Relaxed structures: amorphous SiO2/HfO2 with an oxide layer of 75% V and 25% Ga

Each slab has the added oxide between SiO2 below and HfO2 above. Learned potentials melted, quenched and relaxed it. DFT then relaxed only its middle, for up to 12 steps.

A slab (Ga2Hf24O114Si24V6), relaxed in r2SCAN:
170
Lattice="10.5 0 0 0 10.5 0 0 0 30" pbc="T T F"
O 0.84 8.941 5.371
O 9.098 7.178 5.613
O 3.725 9.862 5.634
O 5.346 7.885 5.69
O 6.382 10.398 5.824
O 1.665 0.791 5.937
O 8.989 4.465 5.875
O 8.192 1.866 6.03
O 2.261 3.598 6.102
O 4.191 5.452 6.066
O 6.791 5.821 6.09
Si 9.937 8.491 6.15
Si 2.143 9.735 6.075
O 8.937 9.77 6.239
Si 5.168 9.394 6.257
Si 8.383 5.905 6.36
Si 7.77 0.373 6.538
Si 5.375 6.476 6.488
Si 1.586 2.216 6.7
Si 9.028 3.075 6.727
O 0.037 2.566 6.906
Si 2.922 4.879 6.894
O 1.899 6.135 7.133
O 2.336 8.826 7.436
O 10.449 7.977 7.604
Si 1.474 7.513 7.912
O 5.347 9.317 7.886
O 8.534 5.994 7.985
O 7.542 0.557 8.134
O 2.355 1.893 8.086
O 5.153 6.781 8.085
O 8.458 3.424 8.225
O 3.437 4.273 8.325
Si 5.214 8.133 9.001
Si 2.932 2.97 9.139
Si 8.52 4.809 9.095
O 1.605 7.574 9.563
Si 7.588 0.811 9.689
O 3.926 8.603 9.75
O 4.037 2.188 9.918
O 9.886 4.613 9.987
O 6.428 7.835 10.048
O 9.105 1.171 10.053
O 6.582 1.985 10.095
O 1.821 3.616 10.104
O 7.295 4.907 10.194
Si 2.767 7.976 10.659
O 7.163 10.124 10.685
Si 0.472 3.84 10.919
Si 5.231 2.098 10.953
O 3.184 6.592 11.329
Si 6.87 8.7 11.353
Si 9.623 1.173 11.577
O 0.198 2.359 11.559
O 5.425 3.509 11.72
Si 6.603 4.66 11.67
O 4.826 0.796 11.822
O 2.874 9.202 11.825
O 10.151 10.19 11.941
O 8.234 8.284 12.151
O 0.661 4.714 12.27
O 5.937 5.984 12.309
O 5.493 8.794 12.302
Si 4.247 9.906 12.428
O 8.45 1.59 12.634
O 7.753 4.133 12.691
Ga 4.313 6.593 12.726
Si 9.59 8.954 12.848
O 0.273 7.972 13.26
Si 8.279 2.9 13.582
Si 0.522 4.238 13.816
O 4.018 10.265 13.983
O 3.299 6.935 14.133
O 1.798 3.229 14.165
O 9.717 3.343 14.177
O 8.997 9.728 14.191
Ga 1.485 7.037 14.29
O 0.586 5.527 14.729
O 7.337 2.491 14.847
O 4.154 2.614 15.572
V 2.469 2.783 15.708
Hf 4.21 0.446 15.774
O 6.118 9.643 15.88
V 9.402 9.849 15.869
O 2.234 1.153 16.027
O 8.108 5.77 16.063
O 0.451 9.731 16.128
O 1.607 7.42 16.207
O 8.538 8.408 16.546
O 8.712 0.703 16.738
Hf 7.298 2.097 16.751
O 3.446 9.425 16.829
O 1.718 3.755 16.959
V 6.941 8.815 17.058
O 5.566 1.109 17.293
O 6.497 3.958 17.294
O 9.036 3.551 17.373
V 8.029 5.068 17.45
O 6.15 7.399 17.428
V 2.595 8.049 17.359
O 3.63 6.848 17.979
Hf 0.331 3.897 18.405
O 9.279 5.911 18.645
O 7.122 9.575 18.721
O 1.695 8.471 18.88
O 9.714 8.597 18.934
O 7.098 2.042 19.043
O 6.863 5.557 19.03
O 1.055 2.265 19.107
O 1.154 5.711 19.096
Hf 5.716 3.723 19.195
O 4.622 9.074 19.235
Hf 5.464 0.445 19.342
Hf 5.262 7.095 19.319
O 4.281 2.368 19.404
V 0.081 7.304 19.51
O 4.393 5.137 19.718
O 9.342 3.787 20.25
O 9.275 0.33 20.546
Hf 2.483 1.925 20.462
Hf 8.206 5.521 20.53
Hf 2.637 5.692 20.522
Hf 2.882 9.134 20.526
Hf 8.233 9.174 20.452
Hf 8.353 2.03 20.606
O 3.926 0.378 20.677
O 3.863 7.33 20.834
O 6.791 7.382 20.841
O 9.396 7.216 20.871
O 1.514 0.22 21.018
O 6.74 0.287 20.973
O 6.785 3.832 20.971
O 1.897 3.857 21.021
O 1.34 7.383 20.984
O 2.669 2.072 22.631
O 7.918 2.083 22.623
O 2.671 5.578 22.63
O 7.921 5.569 22.622
O 2.667 9.075 22.631
O 7.916 9.071 22.622
O 0.144 2.077 22.817
O 5.391 2.077 22.817
O 0.147 5.577 22.822
O 5.394 5.575 22.815
O 0.141 9.077 22.817
O 5.39 9.077 22.818
Hf 1.261 0.326 23.113
Hf 6.507 0.326 23.106
Hf 1.264 3.826 23.113
Hf 6.515 3.826 23.108
Hf 1.263 7.327 23.115
Hf 6.51 7.326 23.105
Hf 3.929 2.074 24.213
Hf 9.176 2.076 24.207
Hf 3.931 5.574 24.211
Hf 9.176 5.574 24.209
Hf 3.926 9.074 24.214
Hf 9.174 9.074 24.206
O 2.635 0.325 24.585
O 5.077 0.326 24.638
O 7.884 0.327 24.571
O 10.324 0.326 24.635
O 2.64 3.827 24.583
O 5.082 3.825 24.636
O 7.887 3.828 24.584
O 10.329 3.824 24.637
O 2.637 7.327 24.586
O 5.08 7.324 24.634
O 7.885 7.323 24.575
O 10.326 7.327 24.638

A slab (Ga2Hf24O114Si24V6), relaxed in r2SCAN:
170
Lattice="10.5 0 0 0 10.5 0 0 0 30" pbc="T T F"
O 9.739 0.756 5.397
O 1.187 9.284 5.527
O 9.006 8.667 5.725
O 8.738 3.546 5.824
O 8.251 6.157 5.809
Si 10.173 9.781 5.983
O 3.973 8.956 6.126
O 6.047 0.08 6.242
O 2.245 6.961 6.184
Si 9.345 2.083 6.308
O 5.645 2.652 6.333
O 3.972 4.904 6.333
O 6.487 8.022 6.395
Si 2.411 8.58 6.399
Si 8.047 7.609 6.522
Si 8.325 4.835 6.745
Si 5.438 9.182 6.801
O 3.032 2.526 6.851
Si 6.451 1.424 7.046
O 0.265 2.458 6.974
Si 4.377 3.445 6.965
Si 2.793 5.747 7.112
O 8.058 1.578 7.168
Si 1.647 2.975 7.606
O 1.712 4.614 7.584
O 6.914 4.845 7.592
O 10.213 9.863 7.604
O 9.506 5.06 7.858
O 2.159 9.079 7.934
O 8.411 7.379 8.131
O 3.34 6.514 8.425
O 5.422 9.258 8.444
O 4.755 3.789 8.525
O 0.404 7.352 8.528
Si 0.667 8.96 8.548
O 5.941 1.275 8.579
Si 9.608 6.411 8.756
O 1.731 2.239 9.035
Si 6.05 4.673 8.973
Si 5.823 10.442 9.495
O 5.49 6.065 9.655
Si 3.913 6.452 9.956
O 0.372 9.405 10.016
O 6.832 3.93 10.187
O 10.476 3.527 10.282
O 9.671 6.091 10.317
O 7.252 10.15 10.286
Si 1.125 2.402 10.496
O 4.746 0.234 10.669
O 3.297 5.267 10.866
O 3.532 7.777 10.864
O 8.137 1.919 11.129
Si 10.146 4.822 11.194
O 0.617 1.092 11.255
O 2.309 2.962 11.389
Si 7.584 3.444 11.517
Si 0.407 10.017 11.475
V 7.928 0.343 11.799
O 8.779 4.43 11.917
Si 2.478 4.448 11.977
O 0.958 5.107 12.114
O 9.373 9.867 12.077
O 1.575 9.214 12.223
Si 4.824 0.26 12.306
Si 2.982 8.376 12.315
O 6.441 0.123 12.641
O 4.081 9.442 12.839
O 4.306 1.626 12.943
O 6.861 3.222 12.946
O 3.24 4.108 13.35
O 2.755 7.229 13.438
O 8.52 1.301 13.658
Si 3.443 2.573 13.971
O 1.993 1.831 14.161
Si 7.895 2.737 14.154
O 8.313 6.423 14.337
O 9.096 3.807 14.383
V 9.293 5.421 15.073
V 2.154 6.82 15.115
O 7.398 9.805 15.096
Ga 9.079 0.261 15.227
O 0.406 6.386 15.177
O 10.231 9.37 15.325
O 4.114 2.737 15.405
O 7.14 2.574 15.552
O 10.159 1.718 15.726
V 1.317 1.877 15.828
O 3.042 5.616 15.812
O 2.014 8.045 16.187
O 1.648 3.413 16.414
Ga 3.544 3.977 16.673
O 8.895 5.419 16.695
Hf 10.268 7.994 16.666
V 7.208 9.492 16.733
O 1.921 0.638 16.845
O 5.412 4.423 16.887
O 8.319 8.12 16.967
O 5.563 9.64 17.036
O 8.35 0.383 17.141
V 6.422 3.133 17.082
O 5.614 1.875 17.8
O 7.519 3.649 18.379
O 0.097 6.619 18.438
O 0.075 9.178 18.386
O 3.21 3.86 18.509
O 3.099 6.557 18.586
O 7.099 6.46 18.708
O 3.55 9.181 18.665
Hf 1.894 10.341 18.736
O 10.48 4.077 18.766
Hf 8.744 5.458 18.844
O 7.121 9.575 18.97
Hf 5.123 10.456 18.992
Hf 9.009 0.029 19.081
Hf 1.72 5.307 19.077
O 0.369 1.114 19.339
O 3.268 1.12 19.362
O 8.537 1.638 20.116
Hf 10.344 2.818 20.234
Hf 3.736 2.866 20.202
Hf 3.545 7.713 20.163
Hf 6.916 7.76 20.183
O 5.51 1.543 20.307
Hf 6.939 2.921 20.277
Hf 0.08 7.872 20.252
O 8.871 6.798 20.426
O 5.231 6.824 20.523
O 1.706 9.265 20.58
O 1.801 3.769 20.657
O 5.302 4.062 20.679
O 8.695 4.139 20.669
O 1.657 6.579 20.656
O 5.217 9.32 20.651
O 9.049 9.343 20.679
O 0.014 2.89 22.34
O 3.539 2.891 22.342
O 7.027 2.888 22.345
O 0.029 8.141 22.338
O 3.549 8.142 22.335
O 7.039 8.139 22.34
O 0.03 0.168 22.531
O 3.534 0.17 22.529
O 7.033 0.17 22.537
O 0.031 5.416 22.538
O 3.537 5.417 22.538
O 7.033 5.419 22.544
Hf 1.781 4.31 22.822
Hf 5.284 4.304 22.831
Hf 8.779 4.304 22.828
Hf 1.783 9.559 22.815
Hf 5.285 9.555 22.819
Hf 8.78 9.554 22.821
Hf 0.026 1.641 23.922
Hf 3.531 1.64 23.923
Hf 7.029 1.641 23.93
Hf 0.035 6.893 23.924
Hf 3.54 6.895 23.923
Hf 7.037 6.895 23.93
O 1.78 0.5 24.34
O 5.276 0.495 24.346
O 8.781 0.495 24.348
O 1.773 2.94 24.29
O 5.278 2.938 24.308
O 8.772 2.938 24.306
O 1.786 5.753 24.346
O 1.79 8.193 24.287
O 5.29 8.191 24.298
O 8.785 8.191 24.3
O 5.284 5.75 24.355
O 8.788 5.748 24.352

A slab (Ga2Hf24O114Si24V6), relaxed in r2SCAN:
170
Lattice="10.5 0 0 0 10.5 0 0 0 30" pbc="T T F"
O 8.508 2.124 5.53
O 8 7.351 5.54
O 0.157 7.94 5.497
O 2.84 7.321 5.58
O 0.565 1.267 5.684
O 5.411 6.386 5.745
O 2.162 9.77 5.694
O 5.884 2.443 5.769
O 3.276 1.653 5.9
O 7.429 4.682 5.898
O 9.048 9.944 5.895
Si 1.643 8.293 6.077
Si 9.2 8.319 6.146
Si 9.534 1 6.163
Si 7.337 3.072 6.203
Si 6.974 6.236 6.216
Si 1.981 0.748 6.309
Si 3.934 6.487 6.439
Si 4.66 1.943 6.719
O 3.195 5.057 6.664
O 4.979 0.571 7.535
O 9.196 7.953 7.749
O 1.437 8.235 7.674
O 9.583 1.3 7.766
O 7.467 2.858 7.811
O 4.41 3.12 7.808
O 7.012 6.582 7.817
O 4.149 7.168 7.881
O 1.915 0.639 7.955
Si 3.121 4.091 7.952
O 1.792 3.168 8.084
O 7.395 0.229 8.381
Si 8.22 1.629 8.569
Si 5.835 0.018 8.788
Si 8.152 7.243 8.778
Si 1.863 1.843 9.046
O 5.58 8.991 9.128
Si 4.336 8.004 9.244
Si 1.639 8.303 9.253
O 3.327 4.757 9.399
O 3.083 8.999 9.504
O 8.68 5.961 9.657
O 1.756 6.787 9.826
O 7.89 8.374 9.882
O 5.598 1.141 9.965
O 3.092 1.598 10.077
O 0.615 1.885 10.094
O 8.34 1.994 10.1
O 0.551 9.064 10.16
Si 3.022 5.939 10.441
O 4.346 6.915 10.441
Si 4.409 1.535 10.994
Si 8.62 5.604 11.262
O 7.866 4.165 11.54
Si 7.928 8.393 11.497
Si 8.159 2.575 11.578
Si 0.498 1.753 11.708
O 10.105 5.504 11.825
Si 0.37 9.231 11.772
O 4.319 2.91 11.929
O 2.565 5.448 11.886
O 6.835 9.488 11.903
O 7.784 6.842 11.961
O 9.314 8.999 12.068
O 0.811 0.236 12.18
O 4.676 0.413 12.151
O 9.58 2.246 12.279
O 7.052 1.693 12.412
O 1.566 2.752 12.435
Ga 1.058 6.207 12.567
O 1.246 8.153 12.646
Si 6.215 0.234 12.681
V 3.079 3 13.22
O 5.188 8.449 13.684
O 3.218 1.589 14.207
O 2.97 4.273 14.245
O 6.381 0.175 14.272
O 0.861 6.322 14.398
O 3.182 6.988 14.567
V 1.212 8.14 14.802
O 10.43 9.047 14.839
O 6.099 5.983 14.873
V 4.176 8.313 14.885
O 6.056 3.265 15.046
O 2.76 9.6 15.025
Hf 7.217 1.695 15.179
O 9.116 2.203 15.375
O 8.945 5.226 15.461
Si 2.823 0.701 15.554
V 5.782 4.796 15.863
Hf 2.25 5.532 15.918
O 1.358 1.085 16.062
O 1.04 4.088 16.315
O 4.176 4.96 16.431
O 1.328 7.512 16.442
O 4.791 8.035 16.494
O 3.954 0.991 16.654
Hf 0.039 2.413 16.664
O 6.985 1.217 17.023
V 8.615 5.51 16.96
O 7.944 7.25 17.062
O 6.938 4.862 17.332
O 9.222 3.802 17.925
O 10.056 6.069 17.95
Ga 4.211 2.127 18.089
O 9.595 1.24 18.152
O 2.619 6.229 18.177
O 2.537 8.898 18.343
Hf 7.825 2.294 18.444
O 2.769 3.196 18.352
Hf 4.255 7.73 18.351
O 6.293 8.662 18.474
O 9.53 8.715 18.465
O 5.824 2.955 18.56
Hf 0.906 7.546 18.573
V 7.907 7.839 18.675
O 5.041 6.187 19.233
O 4.361 0.75 19.407
O 7.944 6.346 19.541
Hf 2.518 4.632 19.647
Hf 6.041 4.629 19.732
Hf 9.763 4.895 19.74
Hf 9.716 10.385 19.732
O 0.982 0.835 19.825
Hf 2.559 10.244 19.842
O 7.706 0.89 19.861
Hf 6.085 10.137 19.857
O 0.875 6.156 20.03
O 0.771 3.652 20.202
O 7.92 3.713 20.179
O 4.373 8.834 20.238
O 0.841 8.865 20.247
O 7.872 8.945 20.302
O 4.293 3.859 20.369
O 2.599 4.814 21.9
O 6.096 4.82 21.898
O 9.598 4.814 21.895
O 2.6 10.062 21.899
O 6.097 10.069 21.895
O 9.594 10.065 21.896
O 2.597 2.285 22.092
O 6.096 2.292 22.09
O 9.598 2.288 22.092
O 2.597 7.535 22.093
O 6.097 7.542 22.096
O 9.597 7.537 22.087
Hf 0.848 3.402 22.381
Hf 4.346 3.405 22.381
Hf 7.847 3.406 22.378
Hf 0.847 8.651 22.378
Hf 4.345 8.654 22.383
Hf 7.848 8.656 22.379
Hf 2.596 0.815 23.483
Hf 6.096 0.819 23.48
Hf 9.595 0.817 23.481
Hf 2.596 6.065 23.485
Hf 6.096 6.069 23.484
Hf 9.596 6.068 23.479
O 0.845 10.021 23.85
O 0.847 1.963 23.91
O 4.346 1.965 23.907
O 7.845 1.966 23.905
O 0.847 4.772 23.852
O 4.348 4.773 23.856
O 7.847 4.774 23.852
O 0.844 7.214 23.907
O 4.344 7.215 23.911
O 7.85 7.216 23.906
O 4.348 10.023 23.856
O 7.847 10.024 23.854

A slab (Ga2Hf24O114Si24V6), relaxed in r2SCAN:
170
Lattice="10.5 0 0 0 10.5 0 0 0 30" pbc="T T F"
O 2.934 7.616 5.21
O 2.021 5.082 5.363
O 2.283 10.496 5.578
O 10.009 3.853 5.729
O 4.697 5.555 5.768
Si 3.159 6.142 5.893
O 1.854 2.555 5.983
O 7.084 4.106 5.984
Si 2.674 8.983 6.091
Si 1.091 3.98 6.161
O 6.705 0.15 6.342
O 4.266 1.364 6.549
O 9.384 10.019 6.538
Si 2.622 1.268 6.561
Si 8.585 3.684 6.575
Si 6.032 5.204 6.658
O 4.204 9.258 6.669
Si 5.177 0.056 6.948
O 8.49 2.088 6.919
O 6.965 6.523 6.911
O 1.292 8.655 6.923
Si 8.154 0.487 7.069
O 9.471 7.399 7.141
Si 10.236 8.835 7.334
O 2.877 6.383 7.481
O 1.141 4.42 7.728
O 8.774 4.814 7.755
Si 8.352 6.4 7.774
O 2.164 1.002 8.121
O 5.543 4.683 8.131
Si 2.068 5.465 8.544
O 5.476 10.496 8.511
O 8.065 0.122 8.647
O 10.206 9.215 8.915
O 8.135 6.753 9.323
O 3.214 4.738 9.407
O 1.062 6.377 9.378
Si 4.821 4.721 9.576
Si 2.249 1.083 9.774
Si 9.074 10.055 9.79
Si 5.158 0.179 10.04
O 3.799 1.027 10.196
O 1.619 2.47 10.365
O 5.134 3.384 10.396
O 5.286 5.968 10.503
O 1.675 10.251 10.56
O 8.388 8.926 10.741
O 5.107 9.221 10.747
O 9.557 0.733 10.751
O 6.283 1.033 10.795
Si 8.495 7.318 10.785
Si 0.945 6.453 10.982
Si 6.16 2.571 11.316
O 7.628 3.139 11.289
O 9.923 6.801 11.346
O 1.901 7.684 11.429
O 1.488 5.026 11.542
Si 1.12 3.431 11.602
O 7.416 6.793 11.849
Si 1.885 9.249 11.812
Ga 8.931 2.014 11.873
O 10.101 3.351 11.955
Si 5.907 6.293 11.959
Si 4.904 9.037 12.343
O 3.354 9.571 12.562
O 5.036 7.462 12.688
O 5.628 2.43 12.867
O 5.902 4.987 12.911
O 1.83 2.835 12.96
O 1.014 9.479 13.15
O 5.856 9.977 13.223
O 8.404 1.433 13.677
Hf 6.436 1.108 14.156
O 3.835 3.893 14.226
Si 5.441 4.212 14.234
O 3.385 1.16 14.374
V 2.655 2.683 14.437
Hf 2.337 9.915 14.581
O 0.434 1.015 14.658
O 3.419 8.363 14.946
O 6.171 3.05 15.203
V 9.489 1.12 15.384
O 5.435 5.367 15.429
O 7.808 10.441 15.505
O 5.33 0.258 15.808
O 1.987 2.876 15.997
O 9.343 2.644 16.105
Hf 4.347 7.066 16.087
O 6.175 8.15 16.087
O 2.434 6.168 16.201
V 6.506 9.761 16.424
O 2.014 0.096 16.561
O 0.726 8.313 16.608
O 10.397 5.543 16.755
O 9.94 0.09 16.861
Hf 5.896 3.967 17.095
V 1.123 6.637 17.102
Ga 9.283 4.169 17.226
O 7.621 4.819 17.259
Si 0.791 9.804 17.32
O 3.937 8.15 17.641
O 4.502 2.478 17.684
O 4.408 5.27 17.741
Hf 2.476 1.959 17.806
O 6.607 10.267 18.128
O 6.871 2.625 18.476
O 3.572 0.443 18.789
O 1.49 6.679 18.79
O 9.769 3.642 18.949
O 2.419 3.755 18.92
O 1.334 9.577 18.854
O 0.927 1.642 19.009
Hf 5.389 1.277 19.134
O 7.264 7.896 19.21
Hf 3.391 8.976 19.267
V 3.824 5.086 19.414
O 9.219 10.013 19.385
V 7.665 9.551 19.6
O 4.39 6.725 19.783
Hf 8.286 2.752 19.891
O 5.001 4.09 20.024
O 5.202 9.457 20.235
O 7.157 0.869 20.33
Hf 1.027 3.403 20.434
Hf 0.489 0.046 20.692
Hf 0.9 6.809 20.834
Hf 5.999 7.466 20.821
O 2.5 5.143 20.881
O 0.127 8.547 20.865
O 4.813 1.67 21.083
O 9.661 1.765 21.088
O 7.64 4.14 21.113
O 2.82 8.28 21.073
O 1.916 1.661 21.173
O 10.305 5.13 21.169
O 7.487 9.112 21.317
Hf 5.92 0.087 22.014
Hf 5.825 3.723 22.041
O 5.055 5.722 22.058
O 7.395 6.834 22.261
O 5.367 8.396 22.568
O 1.84 10.205 22.567
O 6.759 2.069 22.723
O 1.475 3.56 22.692
O 1.694 6.82 22.706
O 9.851 10.18 22.69
Hf 3.051 1.568 22.828
Hf 8.69 5.248 22.946
O 9.736 7.038 22.944
Hf 8.657 1.425 22.981
O 4.099 3.387 22.981
Hf 2.994 5.181 23.006
Hf 3.282 8.605 23.015
O 9.345 3.344 23.185
O 4.278 0.029 23.253
O 7.35 10.341 23.349
Hf 8.353 8.548 23.351
O 6.781 4.761 23.726
Hf 5.907 6.625 23.805
O 3.912 6.771 24.067
Hf 0.658 10.278 24.279
Hf 0.482 3.393 24.386
Hf 0.597 6.931 24.405
O 1.87 1.61 24.491
O 1.951 8.656 24.645
O 9.866 1.428 24.673
O 1.863 5.035 24.714
O 9.887 5.219 24.726
O 7.183 7.751 24.756
O 9.924 8.688 24.83

A slab (Ga2Hf24O114Si24V6), relaxed in r2SCAN:
170
Lattice="10.5 0 0 0 10.5 0 0 0 30" pbc="T T F"
O 0.076 7.246 5.322
O 2.615 6.814 5.498
O 3.907 4.44 5.903
O 7.717 6.801 5.852
O 5.443 2.107 5.989
O 6.523 4.466 6.04
O 1.752 9.341 5.964
O 3.986 0.092 6.149
O 5.176 6.732 6.141
Si 1.427 7.761 6.074
Si 3.738 6.014 6.331
Si 9.23 7.217 6.252
O 6.92 10.473 6.335
O 9.103 8.836 6.437
Si 5.208 3.607 6.466
Si 6.545 5.991 6.608
Si 5.449 0.635 6.668
Si 2.524 10.424 6.896
O 1.488 1.186 7.122
Si 8.323 10.082 7.105
O 9.348 0.839 7.307
O 10.342 3.313 7.336
O 9.539 5.99 7.296
O 1.266 7.563 7.691
Si 0.108 1.765 7.816
O 3.376 6.123 7.916
O 5.057 3.62 8.082
Si 10.142 4.735 8.116
O 5.37 0.556 8.288
O 6.45 5.825 8.258
O 2.964 9.984 8.415
O 7.96 9.428 8.532
O 1.083 5.178 8.727
Si 2.001 6.512 8.687
Si 5.653 4.68 9.146
Si 4.172 0.146 9.294
O 9.177 4.58 9.407
O 0.252 1.767 9.452
O 6.638 3.833 10.096
O 4.565 5.363 10.133
O 1.812 7.306 10.097
Si 8.337 9.317 10.084
O 4.813 9.371 10.129
O 9.878 8.771 10.267
O 3.735 1.206 10.397
O 8.064 0.298 10.68
O 7.243 8.353 10.793
Si 9.656 4.857 10.941
Si 0.443 7.706 10.918
Si 0.383 2.249 11.02
O 0.405 3.858 11.174
O 10.11 6.369 11.204
Si 5.727 8.724 11.285
Si 6.958 3.871 11.677
Si 4.69 5.789 11.692
O 1.662 1.661 11.76
O 5.124 7.331 11.829
Si 3.167 1.16 11.934
O 8.398 4.569 11.911
Si 8.2 1.153 12.042
O 9.66 1.781 11.952
O 7.075 2.332 12.192
O 3.214 5.706 12.344
O 0.967 8.323 12.325
O 5.786 4.772 12.377
O 5.783 9.788 12.516
O 3.047 10.151 12.617
O 4.091 2.133 12.792
O 8.067 0.182 13.329
V 2.033 9.004 13.527
Si 2.716 5.846 13.873
Si 6.663 10.055 13.857
O 1.213 5.256 14.007
O 2.634 7.431 14.408
Ga 4.699 2.08 14.458
O 1.103 9.805 14.483
O 6.827 8.62 14.579
O 3.843 5.047 14.728
O 5.945 0.68 14.814
O 5.812 3.206 15.399
O 6.719 5.847 15.515
O 3.246 1.779 15.589
Ga 0.504 5.335 15.637
V 5.317 4.962 15.752
O 3.407 9.572 16.033
V 6.578 7.746 16.091
O 9.425 4.993 16.331
O 4.85 6.999 16.255
O 8.194 0.066 16.374
Hf 6.886 1.45 16.701
V 3.394 0.572 16.778
O 1.812 5.681 16.789
O 8.441 2.74 16.941
Hf 2.97 7.509 16.926
O 8.11 7.682 16.855
O 6.034 9.002 17.135
O 1.302 8.538 17.227
O 4.826 4.66 17.303
O 4.952 0.779 17.446
O 0.521 3.228 17.567
V 9.487 3.862 17.683
Hf 8.497 9.454 17.996
O 2.486 0.789 18.311
O 6.29 2.834 18.33
O 7.118 0.494 18.638
O 3.156 6.266 18.612
O 3.538 8.788 18.647
O 10.153 0.348 18.657
Hf 1.814 4.666 18.785
O 10.308 5.304 18.857
O 6.63 5.355 18.916
Hf 1.229 9.536 18.901
O 3.546 3.509 19.024
O 9.896 8.345 19.044
V 5.412 4.133 19.069
Hf 5.416 9.63 19.062
O 7.196 8.546 19.337
O 8.79 2.961 19.526
Hf 7.032 1.914 20.149
O 1.37 2.988 20.083
Hf 10.254 1.687 20.165
Hf 3.114 1.872 20.161
Hf 10.362 6.815 20.213
Hf 6.685 6.853 20.282
Hf 3.361 7.3 20.291
O 4.988 0.664 20.417
O 1.531 8.214 20.393
O 5.482 3.26 20.572
O 1.66 5.697 20.637
O 5.107 8.314 20.571
O 1.575 0.499 20.673
O 4.915 5.794 20.692
O 8.55 0.681 20.813
O 8.53 6.132 20.76
O 3.29 6.98 22.343
O 6.8 6.974 22.34
O 10.307 6.979 22.342
O 3.294 1.732 22.36
O 6.8 1.727 22.358
O 10.304 1.732 22.361
O 6.801 4.445 22.544
O 3.3 9.704 22.544
O 6.802 9.7 22.537
O 10.305 9.704 22.544
O 10.302 4.45 22.553
O 3.302 4.451 22.554
Hf 1.552 0.323 22.841
Hf 5.052 0.318 22.836
Hf 8.553 0.317 22.837
Hf 1.551 5.567 22.832
Hf 5.053 5.562 22.827
Hf 8.552 5.561 22.827
Hf 3.302 2.981 23.947
Hf 6.802 2.978 23.944
Hf 10.302 2.98 23.948
Hf 3.3 8.229 23.929
Hf 6.802 8.226 23.923
Hf 10.304 8.227 23.928
O 1.551 1.685 24.323
O 5.052 1.682 24.314
O 8.552 1.68 24.316
O 1.55 6.935 24.307
O 5.05 6.933 24.294
O 8.553 6.93 24.295
O 1.552 4.13 24.366
O 5.055 4.127 24.366
O 8.548 4.125 24.365
O 1.552 9.377 24.36
O 5.054 9.373 24.355
O 8.551 9.37 24.353
